Relaxed structures: P63mc GaN(11-20) on F-43m BN(110)

2 cells of GaN(11-20) on 6 of BN(110), with [0001] along [1-10]; the film is strained by −1.5% and −1.7% in the plane and +1.2% along its normal. The learned potential PET-MAD placed the film on the substrate, for up to three pairs of terminations. DFT then relaxed up to 6 Å on each side of the interface, with the rest of the substrate held and the rest of the film rigid, and the same atoms of each slab alone.

The strained slab of P63mc GaN(11-20) alone (48 Ga and 48 N atoms), relaxed in r2SCAN+rVV10:
96
Lattice="5.1061 0 0 0 10.8317 0 0 0 32" pbc="T T F"
N 2.389 0.083 7.135
N 4.942 1.969 7.135
N 2.389 5.498 7.135
N 4.942 7.385 7.135
Ga 4.194 0.289 7.351
Ga 1.641 1.762 7.351
Ga 4.194 5.705 7.351
Ga 1.641 7.178 7.351
Ga 4.319 2.84 8.722
Ga 1.766 4.628 8.722
Ga 4.319 8.256 8.722
Ga 1.766 10.043 8.721
N 2.389 2.817 8.763
N 4.942 4.651 8.763
N 2.389 8.232 8.763
N 4.942 10.067 8.764
N 2.378 0.1 10.367
Ga 4.312 0.125 10.387
Ga 1.759 1.928 10.386
N 4.932 1.953 10.368
N 2.379 5.516 10.367
Ga 4.313 5.541 10.387
Ga 1.759 7.343 10.386
N 4.931 7.369 10.368
N 2.384 2.818 11.979
Ga 4.316 2.826 11.974
Ga 1.764 4.643 11.974
N 4.937 4.651 11.98
N 2.383 8.234 11.979
Ga 4.316 8.242 11.975
Ga 1.764 10.059 11.974
N 4.937 10.067 11.98
N 2.382 0.11 13.582
Ga 4.316 0.118 13.583
Ga 1.762 1.935 13.582
N 4.934 1.944 13.583
N 2.382 5.525 13.582
Ga 4.316 5.534 13.583
Ga 1.762 7.351 13.582
N 4.934 7.36 13.583
N 2.382 2.817 15.191
Ga 4.316 2.826 15.193
Ga 1.762 4.644 15.191
N 4.934 4.652 15.193
N 2.382 8.233 15.191
Ga 4.316 8.242 15.193
Ga 1.762 10.059 15.191
N 4.934 10.068 15.193
N 2.382 0.11 16.801
Ga 4.316 0.118 16.802
Ga 1.762 1.935 16.801
N 4.934 1.944 16.802
N 2.382 5.525 16.801
Ga 4.316 5.534 16.802
Ga 1.762 7.351 16.801
N 4.934 7.36 16.802
N 2.382 2.817 18.411
Ga 4.316 2.826 18.412
Ga 1.762 4.644 18.411
N 4.934 4.652 18.412
N 2.382 8.233 18.411
Ga 4.316 8.242 18.412
Ga 1.762 10.059 18.411
N 4.934 10.068 18.412
N 2.382 0.11 20.021
Ga 4.316 0.118 20.022
Ga 1.762 1.935 20.021
N 4.934 1.944 20.022
N 2.382 5.525 20.021
Ga 4.316 5.534 20.022
Ga 1.762 7.351 20.021
N 4.934 7.36 20.022
N 2.373 2.807 21.634
Ga 4.309 2.833 21.608
Ga 1.756 4.637 21.607
N 4.926 4.661 21.635
N 2.373 8.223 21.634
Ga 4.309 8.248 21.608
Ga 1.756 10.053 21.607
N 4.926 10.077 21.635
N 2.382 0.106 23.234
N 4.934 1.946 23.235
N 2.382 5.522 23.234
N 4.934 7.362 23.235
Ga 4.314 0.136 23.276
Ga 1.76 1.917 23.276
Ga 4.314 5.552 23.276
Ga 1.76 7.333 23.276
Ga 4.189 3.006 24.635
Ga 1.637 4.46 24.633
Ga 4.189 8.422 24.635
Ga 1.637 9.876 24.633
N 2.387 2.784 24.867
N 4.941 4.684 24.867
N 2.387 8.199 24.867
N 4.941 10.1 24.867
